Relaxed structures: CdY on amorphous HfO2

The learned potential PET-MAD made the oxide and the electrode by melting and quenching. DFT then relaxed the atoms toward forces of 0.1 eV/Å.

A periodic stack of oxide and electrode (Cd22Hf42O84Y22), relaxed in r2SCAN:
170
Lattice="10.5 0 0 0 10.5 0 0 0 25.421" pbc="T T T"
O 9.582 0.035 0.088
O 6.809 0.795 0.097
Hf 2.745 1.773 0.146
Hf 8.25 5.289 0.195
O 4.067 3.391 0.304
O 1.425 5.729 0.531
Hf 5.71 6.758 0.547
Hf 5.315 10.063 0.683
Hf 6.178 2.63 0.808
O 8.234 3.309 0.911
O 4.189 8.347 0.899
O 6.779 8.541 0.941
O 1.291 8.287 1.03
O 3.915 5.929 1.05
O 9.288 8.082 1.166
O 1.786 0.481 1.3
O 4.566 1.322 1.511
O 9.741 5.179 1.605
Hf 10.242 3.22 1.665
Hf 10.489 9.811 1.722
O 7.272 6.146 1.838
O 1.888 3.053 1.931
Hf 0.474 6.704 2.225
O 5.59 4.028 2.319
Hf 3.61 4.305 2.273
O 10.244 1.41 2.521
O 5.689 9.819 2.708
O 6.92 1.972 2.799
Hf 7.663 8.136 2.794
O 8.61 9.963 2.768
O 2.327 7.256 3.165
Hf 1.944 1.295 3.277
Hf 4.058 8.531 3.361
Hf 7.228 4.217 3.46
O 9.443 7.246 3.493
O 5.695 7.366 3.486
O 3.329 10.422 3.574
O 3.701 2.603 3.688
O 0.813 9.872 3.654
Hf 8.515 1.161 3.818
O 9.116 3.312 3.781
O 0.908 5.181 3.778
Hf 5.195 0.945 3.872
O 3.853 5.184 4.065
O 7.399 5.737 4.731
O 7.601 8.375 4.926
O 6.918 0.606 5.043
O 1.13 1.993 4.967
O 6.293 3.397 5.03
Hf 2.317 6.266 4.975
Hf 0.267 3.806 5.282
O 3.778 7.81 5.375
O 9.377 0.276 5.463
Hf 4.301 3.622 5.48
Hf 9.126 6.941 5.48
O 0.733 7.49 5.474
Hf 5.927 7.157 5.577
Hf 0.48 9.519 5.593
O 4.23 1.353 5.794
O 2.244 4.341 5.967
O 9.558 5.117 6.171
Hf 4.104 9.854 6.327
O 2.079 10.194 6.445
O 5.137 5.387 6.466
Hf 7.75 9.938 6.49
O 9.419 8.606 6.793
Y 7.314 4.486 6.937
O 5.88 8.86 6.87
O 7.625 6.725 7.015
Y 2.185 1.944 7.15
Cd 9.501 2.178 7.887
Cd 5.167 2.049 8.467
Y 3.977 5.029 8.477
Cd 0.69 4.414 8.572
Y 9.106 7.266 8.667
Cd 2.441 7.899 8.688
Y 5.577 8.598 9.154
Cd 7.672 0.576 9.296
Cd 3.25 0.051 9.525
Cd 0.222 0.265 9.861
Cd 6.669 5.972 10.088
Cd 9.211 4.491 10.681
Y 2.283 2.707 10.806
Cd 6.509 3.178 10.852
Y 1.339 6.161 10.942
Y 8.383 8.873 11.342
Cd 4.249 5.109 11.766
Y 5.529 0.425 11.859
Y 1.986 9.547 12.183
Cd 5.379 7.851 12.286
Y 9.08 1.616 12.393
Y 7.501 5.505 13.096
Cd 10.306 7.364 13.45
Cd 1.935 1.644 13.695
Y 0.361 4.255 13.683
Y 4.935 2.985 14.108
Cd 4.396 9.446 14.508
Y 3.584 6.335 14.615
Y 7.684 9.302 14.665
Cd 8.042 3.132 14.98
Cd 0.457 9.472 15.281
Cd 10.439 1.718 16.006
Cd 6.812 6.215 15.957
Cd 2.232 3.845 16.3
Y 3.037 0.826 16.412
Cd 6.441 1.065 16.522
Y 10.031 6.289 16.491
Y 5.465 8.581 17.433
Y 5.093 3.925 17.474
Cd 2.543 6.792 17.489
Y 9.028 9.45 18.04
Y 8.639 3.12 18.135
O 9.551 5.137 18.33
O 2.724 0.8 18.574
O 6.88 4.397 18.729
Hf 1.297 2.2 18.892
O 7.14 8.219 18.937
Hf 7.851 6.282 18.992
O 5.077 9.862 19.332
O 9.899 1.706 19.47
O 4.924 2.807 19.589
O 1.231 4.046 19.669
Hf 0.567 6.02 19.764
Hf 4.11 1.004 20.01
O 8.753 9.78 20.253
O 6.388 6.064 20.547
Hf 6.519 9.209 20.573
O 8.011 3.139 20.709
Hf 6.187 4.075 20.671
O 2.62 5.919 20.677
O 9.174 5.856 20.726
O 2.434 2.046 20.823
Hf 8.833 1.182 21.123
O 0.791 7.593 21.175
O 2.719 9.504 21.152
O 6.837 0.634 21.28
Hf 2.474 3.993 21.412
O 5.006 8.017 21.604
Hf 2.846 7.614 21.814
Hf 9.757 8.686 21.8
O 4.507 4.249 21.899
O 7.718 8.115 21.925
O 4.542 0.782 22.048
O 10.472 0.106 22.104
Hf 9.03 4.418 22.146
O 0.639 4.48 22.17
O 7.046 4.829 22.616
Hf 6.361 6.818 22.59
O 9.37 2.488 22.704
Hf 2.892 10.489 22.86
O 8.259 0.209 23.333
Hf 6.211 0.699 23.358
O 2.153 6.327 23.518
O 2.707 3.608 23.607
O 9.726 8.326 23.703
O 2.833 8.677 23.674
Hf 10.127 1.127 23.938
Hf 4.75 4.241 23.938
O 1.63 1.037 23.969
O 5.932 2.61 23.972
O 4.856 6.375 24.003
O 9.526 5.086 24.053
O 6.137 9.302 24.064
Hf 1.067 4.751 24.179
O 7.411 6.919 24.526
O 4.085 0.512 24.574
Hf 8.217 8.994 24.801
O 0.372 2.866 25.179
Hf 2.64 7.336 25.319
O 6.282 4.709 25.355

A periodic stack of oxide and electrode (Cd22Hf42O84Y22), relaxed in r2SCAN:
170
Lattice="10.5 0 0 0 10.5 0 0 0 25.0513" pbc="T T T"
O 10.367 2.22 0.026
O 5.313 3.524 0.059
O 2.946 4.632 0.076
O 9.153 0.287 0.23
Hf 1.112 0.392 0.413
Hf 7.472 3.751 0.427
O 3.024 7.548 0.422
O 0.477 8.951 0.437
Hf 4.579 5.841 0.634
O 6.658 5.526 0.948
O 9.05 7.188 0.873
O 7.238 9.183 0.903
O 4.866 0.831 1.172
Hf 3.669 2.888 1.248
O 7.128 1.748 1.325
Hf 1.119 7.292 1.357
Hf 4.071 9.23 1.515
O 5.205 7.43 1.776
Hf 7.255 7.328 1.9
O 2.47 10.398 1.902
O 1.653 3.31 1.963
Hf 9.105 1.601 2.098
O 8.616 3.639 2.111
O 4.26 4.68 2.288
O 0.258 0.584 2.352
O 2.643 8.094 2.913
Hf 5.915 1.17 3.013
O 1.101 5.884 3.001
O 10.485 8.259 2.97
O 4.186 2.331 3.185
O 4.942 9.866 3.297
O 7.96 0.545 3.409
Hf 1.283 9.788 3.502
O 8.155 6.019 3.572
O 7.235 8.306 3.631
Hf 1.144 3.875 3.841
O 9.89 2.542 3.911
O 6.561 3.128 3.902
Hf 4.742 4.054 4.21
Hf 8.367 4.054 4.218
Hf 10.102 6.839 4.346
Hf 2.955 6.779 4.424
O 5.091 6.067 4.553
O 2.819 4.717 4.674
O 10.179 4.883 4.941
Hf 8.154 9.646 4.918
O 2.578 10.286 4.93
O 10.26 10.252 4.996
O 5.903 0.857 5.116
O 1.548 2.468 5.313
Hf 6.837 6.922 5.29
O 1.251 7.467 5.334
Hf 4.62 9.753 5.34
O 8.832 7.79 5.582
O 3.7 8.014 5.764
Hf 10.26 1.597 5.938
O 7.33 5.036 5.891
O 6.39 8.861 5.893
O 8.579 2.893 6.075
O 4.704 3.064 6.15
Hf 6.806 1.984 6.507
O 8.257 0.401 6.556
Hf 2.947 1.928 6.754
Y 1.849 9.133 6.828
O 3.852 0.06 7.126
O 1.171 0.773 7.25
Y 8.631 4.556 7.716
Y 5.078 4.618 7.816
Cd 1.827 4.294 8.444
Cd 0.409 6.782 8.649
Cd 3.519 7.119 8.716
Cd 6.455 7.228 8.705
Y 8.282 10.189 8.677
Y 4.521 10.073 9.23
Cd 6.489 2.031 9.312
Y 0.915 1.475 9.382
Cd 3.804 2.673 10.043
Cd 1.499 8.862 10.263
Cd 10.121 4.671 10.481
Y 8.765 7.533 10.864
Cd 8.874 1.995 10.957
Y 6.725 4.569 10.989
Y 3.18 5.506 11.258
Cd 5.672 7.53 11.512
Cd 2.745 0.589 11.792
Y 6.559 0.048 12.164
Y 0.929 3.196 12.738
Cd 0.728 6.917 12.685
Y 10.241 10.118 12.729
Y 4.409 2.581 13.257
Cd 8.895 5.444 13.28
Y 3.349 8.513 13.286
Cd 7.483 2.815 13.453
Y 7.404 8.053 14.185
Y 5.705 5.447 14.338
Cd 2.651 5.469 14.388
Cd 9.731 1.883 14.89
Cd 4.984 10.215 15.148
Cd 0.798 4.029 15.929
Cd 8.427 4.275 15.878
Cd 9.037 9.948 15.877
Y 1.714 0.337 16.028
Y 10.392 7.137 15.951
Cd 6.772 1.639 16.246
Y 3.751 3.57 16.884
Y 3.613 7.46 16.87
Cd 7.062 6.317 17.006
O 2.851 1.61 17.47
Y 6.819 9.085 17.95
Y 9.596 2.43 18.106
O 3.252 5.607 18.315
O 10.424 6.844 18.306
O 0.423 0.529 18.357
Hf 1.24 5.217 18.558
O 5.071 3.62 18.799
Hf 0.28 9.008 18.759
O 4.694 8.13 18.88
Hf 5.178 5.622 19.135
O 1.116 3.064 19.156
O 8.706 9.044 19.216
Hf 2.116 1.244 19.301
Hf 5.944 1.872 19.325
O 7.905 2.48 19.461
O 9.672 4.52 19.653
O 2.053 9.592 19.833
O 4.107 0.92 19.887
Hf 8.971 6.61 19.863
O 6.339 10.261 20.014
O 6.968 5.48 20.333
Hf 4.271 9.425 20.365
O 0.058 7.899 20.575
O 1.838 5.152 20.665
Hf 7.949 3.844 21.038
Hf 0.608 3.603 21.15
O 4.527 5.807 21.088
Hf 7.938 9.603 21.111
O 6.279 2.563 21.234
O 7.704 7.689 21.177
O 1.748 1.883 21.307
O 9.702 10.438 21.554
O 9.241 5.506 21.803
O 5.153 8.387 21.906
O 9.417 2.736 21.999
Hf 0.889 9.012 22.012
O 3.032 9.844 22.123
Hf 6.291 6.55 22.217
Hf 2.957 5.391 22.353
O 3.671 3.367 22.566
O 2.197 7.346 22.556
O 6.813 4.599 22.823
Hf 2.847 1.252 22.985
Hf 5.539 2.996 23.047
O 1.211 4.225 23.014
O 10.049 8.107 23.224
O 7.772 10.113 23.224
Hf 9.32 1.202 23.33
O 0.805 0.401 23.363
O 4.917 1.082 23.413
Hf 3.717 8.417 23.524
O 4.609 6.36 23.619
Hf 9.368 6.138 23.683
O 7.605 7.103 23.737
O 7.4 2.13 23.934
O 9.13 4.385 24.582
O 5.07 9.239 24.716
Hf 6.378 0.359 24.812
O 2.441 2.029 24.843
Hf 8.92 8.848 24.804
Hf 0.974 3.962 25.023
O 0.608 5.968 25.007

A periodic stack of oxide and electrode (Cd22Hf42O84Y22), relaxed in r2SCAN:
170
Lattice="10.5 0 0 0 10.5 0 0 0 26.0385" pbc="T T T"
Hf 0.741 1.455 0.06
Hf 3.201 8.757 0.149
Hf 8.317 4.396 0.212
Hf 8.489 9.235 0.261
Hf 5.512 6.47 0.393
O 2.039 0.049 0.648
O 9.939 7.905 0.851
O 6.897 8.104 0.869
O 4.508 10.262 0.873
O 1.518 5.178 1.173
O 7.063 0.377 1.446
O 2.097 2.601 1.398
O 1.821 7.859 1.419
O 6.888 5.155 1.495
O 4.777 2.178 1.601
O 4.311 4.97 1.595
O 4.457 7.766 1.732
O 10.155 2.094 1.765
O 9.49 4.779 1.833
Hf 3.115 0.858 2.243
Hf 5.847 9.348 2.159
Hf 2.946 6.386 2.359
Hf 0.72 3.794 2.503
O 9.028 9.681 2.506
Hf 5.642 3.659 2.742
Hf 8.581 1.241 2.821
Hf 0.208 8.285 2.765
O 7.542 3.01 2.871
O 1.588 9.857 3.03
O 4.387 10.145 3.429
O 1.1 6.62 3.53
O 2.412 4.452 3.626
Hf 8.309 5.224 3.583
O 8.842 7.148 3.606
O 6.345 8.476 3.901
O 2.422 1.666 3.969
O 6.242 5.155 4.05
O 10.006 4.076 4.222
O 10.059 1.273 4.347
O 3.52 7.151 4.258
O 7.479 0.482 4.401
O 5.101 2.615 4.445
Hf 8.201 9.019 4.504
O 10.304 8.998 4.759
Hf 1.164 0.009 4.853
Hf 4.516 8.858 5.068
Hf 2.129 5.849 5.167
Hf 3.146 2.879 5.44
Hf 10.261 2.76 5.805
O 3.889 4.87 5.836
O 8.056 5.487 5.755
O 2.792 9.656 5.824
Hf 6.36 1.66 5.863
Hf 5.819 5.477 6.048
O 1.514 4.005 6.13
O 8.279 2.404 6.158
O 5.677 10.187 6.227
O 1.419 1.513 6.299
O 5.394 7.452 6.32
O 8.155 8.438 6.398
O 0.794 6.498 6.495
Hf 9.339 6.777 6.64
O 6.12 3.589 6.849
O 4.127 1.91 6.892
Y 2.787 0.291 7.763
Y 6.469 8.761 7.801
Y 8.155 3.901 7.896
Y 1.008 4.854 8.23
Y 5.002 2.931 8.734
Cd 0.545 8.842 8.82
Cd 10.441 1.611 8.961
Cd 3.414 7.896 9.14
Cd 6.16 6.006 9.276
Cd 9.01 6.606 9.507
Cd 7.602 1.421 9.803
Cd 5.145 0.07 9.941
Cd 3.445 5.135 10.186
Cd 2.069 2.487 10.698
Y 0.928 6.853 11.245
Y 9.724 9.993 11.306
Y 9.687 3.723 11.376
Cd 4.852 7.177 11.59
Cd 6.201 4.365 11.661
Y 2.755 9.936 11.845
Cd 4.515 2.067 12.138
Y 7.901 6.959 12.491
Cd 6.059 9.668 12.483
Y 7.587 1.789 12.978
Y 2.737 4.514 13.171
Y 0.687 1.528 13.916
Y 0.615 8.406 14.141
Y 4.45 7.714 14.5
Cd 8.101 9.649 14.644
Y 6.042 4.327 14.932
Y 10.053 4.683 14.946
Y 4.967 0.903 15.043
Cd 7.529 6.951 15.536
Cd 2.879 3.058 15.902
Cd 8.055 2.09 16.037
Cd 2.302 6.072 16.16
Cd 10.178 0.138 16.645
Cd 5.978 9.042 16.822
Y 2.622 9.627 16.861
Y 10.159 7.526 17.131
Cd 8.153 4.79 17.457
Cd 5.016 6.287 17.622
Y 5.236 3.202 18.302
Y 1.098 3.683 18.723
O 2.925 9.769 19.229
O 10.276 7.752 19.252
Hf 4.923 9.016 19.489
O 1.139 1.644 19.551
O 3.337 3.339 19.647
O 5.057 0.669 19.766
Hf 0.918 9.358 19.764
Hf 3.028 1.255 20.151
O 6.339 3.316 20.234
O 1.615 5.464 20.17
O 8.373 5.678 20.177
O 6.875 8.756 20.179
O 9.972 3.47 20.279
O 9.775 10.326 20.253
Hf 3.655 5.309 20.402
O 4.777 7.136 20.466
Hf 10.356 6.405 20.734
O 8.081 1.553 20.896
Hf 6.808 6.878 20.982
Hf 8.141 3.793 21.077
Hf 6.041 1.592 21.328
Hf 10.348 1.655 21.284
O 1.663 0.159 21.436
O 1.06 8.034 21.462
Hf 8.309 9.716 21.451
O 8.769 7.716 21.754
O 4.004 1.75 21.898
O 4.457 4.758 22.133
O 6.514 10.342 22.226
O 7.22 5.198 22.369
O 1.32 2.708 22.452
O 10.047 5.58 22.608
O 3.758 9.057 22.626
O 9.213 2.965 22.736
O 9.349 0.326 22.844
O 6.504 7.602 22.892
Hf 1.869 9.197 22.943
O 6.607 2.58 23.08
Hf 2.984 1.751 23.645
Hf 5.693 4.367 23.614
Hf 8.428 6.608 23.645
Hf 5.48 9.246 23.647
Hf 0.34 3.995 23.733
O 1.612 0.377 24.113
Hf 8.396 1.571 24.215
O 4.37 0.381 24.453
O 1.741 5.293 24.56
O 8.723 8.277 24.567
O 4.377 2.887 24.806
O 1.768 8.184 24.752
O 6.948 0.051 24.857
O 7.103 5.557 24.938
O 1.795 2.854 24.963
O 4.609 5.331 25.013
O 9.661 5.604 25.141
O 9.737 2.964 25.177
O 4.848 8.081 25.175
O 9.491 0.443 25.671
O 7.181 2.719 25.698
Hf 5.593 1.32 25.896
Hf 3.045 4.362 25.903
Hf 0.882 6.698 25.86
